Relaxed structures from a DFT study of CH3OH adsorbed on W(110)

They can include metastable forms and reference structures, such as a clean host or a free molecule. Learned potentials proposed many of the starting structures, and made any amorphous part.

A slab (CH4OW64), relaxed in rev-vdW-DF2 with the first 32 atoms held:
70
Lattice="10.9878 0 0 -3.6626 10.3594 0 0 0 25" pbc="T T F"
W 0 0 6
W 2.747 0 6
W 5.494 0 6
W 8.241 0 6
W -0.916 2.59 6
W 1.831 2.59 6
W 4.578 2.59 6
W 7.325 2.59 6
W -1.831 5.18 6
W 0.916 5.18 6
W 3.663 5.18 6
W 6.41 5.18 6
W -2.747 7.769 6
W 0 7.769 6
W 2.747 7.769 6
W 5.494 7.769 6
W 0.916 1.295 8.243
W 3.663 1.295 8.243
W 6.41 1.295 8.243
W 9.156 1.295 8.243
W 0 3.885 8.243
W 2.747 3.885 8.243
W 5.494 3.885 8.243
W 8.241 3.885 8.243
W -0.916 6.475 8.243
W 1.831 6.475 8.243
W 4.578 6.475 8.243
W 7.325 6.475 8.243
W -1.831 9.064 8.243
W 0.916 9.064 8.243
W 3.663 9.064 8.243
W 6.41 9.064 8.243
W 5.496 0.002 10.487
W 8.242 0.001 10.485
W -0.915 2.588 10.486
W 1.832 2.591 10.489
W 4.578 2.59 10.488
W 7.326 2.59 10.49
W 0.917 5.181 10.486
W 3.662 5.18 10.49
W 6.41 5.18 10.489
W 9.156 5.176 10.485
W -2.748 7.769 10.487
W -0.012 7.778 10.493
W 2.746 7.769 10.486
W 5.492 7.769 10.488
W -3.65 10.351 10.495
W -0.917 10.357 10.492
W 0.923 1.314 12.644
W -0.921 6.46 12.637
W 7.315 6.46 12.65
W 0.935 9.08 12.64
W 6.4 9.052 12.642
W 3.677 1.311 12.654
W 6.414 1.296 12.661
W 9.161 1.291 12.656
W 0.001 3.886 12.656
W 2.748 3.89 12.661
W 5.493 3.883 12.664
W 8.241 3.881 12.658
W 1.827 6.479 12.66
W 4.573 6.473 12.66
W 3.663 9.065 12.656
W -1.836 9.062 12.757
O -1.746 9.194 14.991
H -0.981 9.787 15.149
H -0.894 7.427 15.754
H 8.3 7.549 15.77
C -1.752 8.093 15.939
H -1.723 8.503 16.957

A slab (CH4OW64), relaxed in rev-vdW-DF2 with the first 32 atoms held:
70
Lattice="10.9878 0 0 -3.6626 10.3594 0 0 0 25" pbc="T T F"
W 0 0 6
W 2.747 0 6
W 5.494 0 6
W 8.241 0 6
W -0.916 2.59 6
W 1.831 2.59 6
W 4.578 2.59 6
W 7.325 2.59 6
W -1.831 5.18 6
W 0.916 5.18 6
W 3.663 5.18 6
W 6.41 5.18 6
W -2.747 7.769 6
W 0 7.769 6
W 2.747 7.769 6
W 5.494 7.769 6
W 0.916 1.295 8.243
W 3.663 1.295 8.243
W 6.41 1.295 8.243
W 9.156 1.295 8.243
W 0 3.885 8.243
W 2.747 3.885 8.243
W 5.494 3.885 8.243
W 8.241 3.885 8.243
W -0.916 6.475 8.243
W 1.831 6.475 8.243
W 4.578 6.475 8.243
W 7.325 6.475 8.243
W -1.831 9.064 8.243
W 0.916 9.064 8.243
W 3.663 9.064 8.243
W 6.41 9.064 8.243
W 0 0 10.488
W 5.494 0.001 10.486
W 8.24 0 10.49
W 1.833 2.592 10.492
W 4.566 2.599 10.493
W 7.324 2.588 10.486
W 10.071 2.588 10.489
W -1.83 5.18 10.486
W 0.928 5.171 10.495
W 3.662 5.18 10.487
W 6.412 5.181 10.485
W -2.747 7.769 10.49
W -0.001 7.768 10.485
W 2.747 7.771 10.488
W 5.493 7.769 10.489
W -0.917 10.356 10.487
W 3.655 1.271 12.639
W -0.016 3.872 12.645
W 5.505 3.894 12.637
W 1.84 6.488 12.642
W 4.588 6.489 12.65
W 0.905 1.276 12.654
W 6.403 1.298 12.66
W 9.152 1.292 12.661
W 8.24 3.883 12.656
W -0.911 6.471 12.656
W 7.329 6.476 12.658
W -1.831 9.059 12.661
W 0.915 9.064 12.657
W 3.662 9.07 12.66
W 6.411 9.066 12.664
W 2.747 3.889 12.757
O 2.654 3.757 14.991
H 2.357 2.835 15.147
H 4.606 3.561 15.754
H 3.876 5.204 15.773
C 3.686 4.138 15.939
H 3.311 3.967 16.957

A slab (CH4OW64), relaxed in rev-vdW-DF2 with the first 32 atoms held:
70
Lattice="10.9878 0 0 -3.6626 10.3594 0 0 0 25" pbc="T T F"
W 0 0 6
W 2.747 0 6
W 5.494 0 6
W 8.241 0 6
W -0.916 2.59 6
W 1.831 2.59 6
W 4.578 2.59 6
W 7.325 2.59 6
W -1.831 5.18 6
W 0.916 5.18 6
W 3.663 5.18 6
W 6.41 5.18 6
W -2.747 7.769 6
W 0 7.769 6
W 2.747 7.769 6
W 5.494 7.769 6
W 0.916 1.295 8.243
W 3.663 1.295 8.243
W 6.41 1.295 8.243
W 9.156 1.295 8.243
W 0 3.885 8.243
W 2.747 3.885 8.243
W 5.494 3.885 8.243
W 8.241 3.885 8.243
W -0.916 6.475 8.243
W 1.831 6.475 8.243
W 4.578 6.475 8.243
W 7.325 6.475 8.243
W -1.831 9.064 8.243
W 0.916 9.064 8.243
W 3.663 9.064 8.243
W 6.41 9.064 8.243
W 2.748 0.001 10.489
W 5.495 0.001 10.486
W -0.914 2.593 10.487
W 1.832 2.59 10.488
W 4.579 2.59 10.491
W 7.325 2.589 10.486
W -1.831 5.181 10.485
W 0.916 5.18 10.49
W 3.663 5.18 10.489
W 6.41 5.178 10.488
W -0.001 7.769 10.486
W 2.744 7.768 10.485
W 5.494 7.769 10.487
W 8.229 7.778 10.494
W 4.591 10.35 10.493
W 7.324 10.357 10.492
W 9.165 1.318 12.64
W 4.568 6.46 12.65
W 7.317 6.461 12.642
W -1.815 9.077 12.644
W 3.651 9.055 12.637
W 0.926 1.313 12.654
W 3.667 1.298 12.661
W 6.416 1.292 12.66
W 0 3.889 12.661
W 2.746 3.884 12.664
W 5.494 3.879 12.66
W 8.241 3.885 12.657
W -0.921 6.478 12.656
W 1.828 6.473 12.658
W 0.917 9.066 12.656
W 6.409 9.059 12.756
O 6.512 9.181 14.99
H 6.794 10.107 15.153
H 5.324 7.705 15.771
H 4.561 9.333 15.767
C 5.493 8.774 15.943
H 5.872 8.945 16.959

A slab (CH4OW64), relaxed in rev-vdW-DF2 with the first 32 atoms held:
70
Lattice="10.9878 0 0 -3.6626 10.3594 0 0 0 25" pbc="T T F"
W 0 0 6
W 2.747 0 6
W 5.494 0 6
W 8.241 0 6
W -0.916 2.59 6
W 1.831 2.59 6
W 4.578 2.59 6
W 7.325 2.59 6
W -1.831 5.18 6
W 0.916 5.18 6
W 3.663 5.18 6
W 6.41 5.18 6
W -2.747 7.769 6
W 0 7.769 6
W 2.747 7.769 6
W 5.494 7.769 6
W 0.916 1.295 8.243
W 3.663 1.295 8.243
W 6.41 1.295 8.243
W 9.156 1.295 8.243
W 0 3.885 8.243
W 2.747 3.885 8.243
W 5.494 3.885 8.243
W 8.241 3.885 8.243
W -0.916 6.475 8.243
W 1.831 6.475 8.243
W 4.578 6.475 8.243
W 7.325 6.475 8.243
W -1.831 9.064 8.243
W 0.916 9.064 8.243
W 3.663 9.064 8.243
W 6.41 9.064 8.243
W -0.001 0 10.49
W 2.747 0 10.488
W 8.24 0.002 10.486
W 1.829 2.587 10.487
W 4.58 2.592 10.492
W 7.313 2.598 10.494
W 10.071 2.589 10.485
W -1.83 5.18 10.488
W 0.917 5.18 10.486
W 3.675 5.171 10.493
W 6.41 5.18 10.487
W -2.748 7.769 10.489
W 0.001 7.769 10.491
W 2.746 7.769 10.486
W 5.494 7.773 10.485
W 1.83 10.358 10.489
W 6.403 1.276 12.644
W 2.728 3.869 12.64
W 8.251 3.897 12.642
W 4.583 6.489 12.637
W 7.335 6.489 12.65
W 0.911 1.294 12.661
W 3.649 1.279 12.654
W 9.152 1.299 12.656
W 0 3.884 12.657
W -0.91 6.476 12.66
W 1.836 6.47 12.66
W -1.83 9.066 12.664
W 0.915 9.059 12.661
W 3.662 9.063 12.656
W 6.409 9.069 12.658
W 5.498 3.887 12.756
O 5.415 3.753 14.991
H 4.646 3.165 15.152
H 6.374 5.388 15.77
H 4.582 5.525 15.763
C 5.435 4.852 15.942
H 5.407 4.438 16.959

A slab (CH4OW64), relaxed in rev-vdW-DF2 with the first 32 atoms held:
70
Lattice="10.9878 0 0 -3.6626 10.3594 0 0 0 25" pbc="T T F"
W 0 0 6
W 2.747 0 6
W 5.494 0 6
W 8.241 0 6
W -0.916 2.59 6
W 1.831 2.59 6
W 4.578 2.59 6
W 7.325 2.59 6
W -1.831 5.18 6
W 0.916 5.18 6
W 3.663 5.18 6
W 6.41 5.18 6
W -2.747 7.769 6
W 0 7.769 6
W 2.747 7.769 6
W 5.494 7.769 6
W 0.916 1.295 8.243
W 3.663 1.295 8.243
W 6.41 1.295 8.243
W 9.156 1.295 8.243
W 0 3.885 8.243
W 2.747 3.885 8.243
W 5.494 3.885 8.243
W 8.241 3.885 8.243
W -0.916 6.475 8.243
W 1.831 6.475 8.243
W 4.578 6.475 8.243
W 7.325 6.475 8.243
W -1.831 9.064 8.243
W 0.916 9.064 8.243
W 3.663 9.064 8.243
W 6.41 9.064 8.243
W 0 0.003 10.485
W 2.746 -0.001 10.489
W 5.494 -0.001 10.49
W 8.24 -0.001 10.486
W -0.916 2.591 10.486
W 1.831 2.59 10.49
W 4.578 2.589 10.488
W 7.324 2.588 10.489
W 0.915 5.178 10.485
W 3.66 5.177 10.487
W 6.411 5.181 10.492
W 9.144 5.188 10.495
W -2.746 7.769 10.487
W 0.002 7.77 10.488
W 2.748 7.77 10.486
W 5.506 7.761 10.493
W 8.234 3.866 12.644
W -0.905 6.487 12.642
W 4.56 6.46 12.639
W -1.821 9.079 12.65
W 6.415 9.079 12.637
W 0.915 1.299 12.658
W 3.663 1.296 12.663
W 6.409 1.29 12.661
W 9.156 1.294 12.656
W -0.005 3.888 12.656
W 2.742 3.884 12.661
W 5.48 3.869 12.654
W 1.831 6.474 12.657
W 0.921 9.066 12.66
W 3.667 9.06 12.66
W 7.329 6.478 12.757
O 7.243 6.344 14.992
H 6.486 5.74 15.151
H -2.824 7.999 15.776
H 6.368 8.103 15.754
C 7.233 7.446 15.94
H 7.204 7.035 16.958
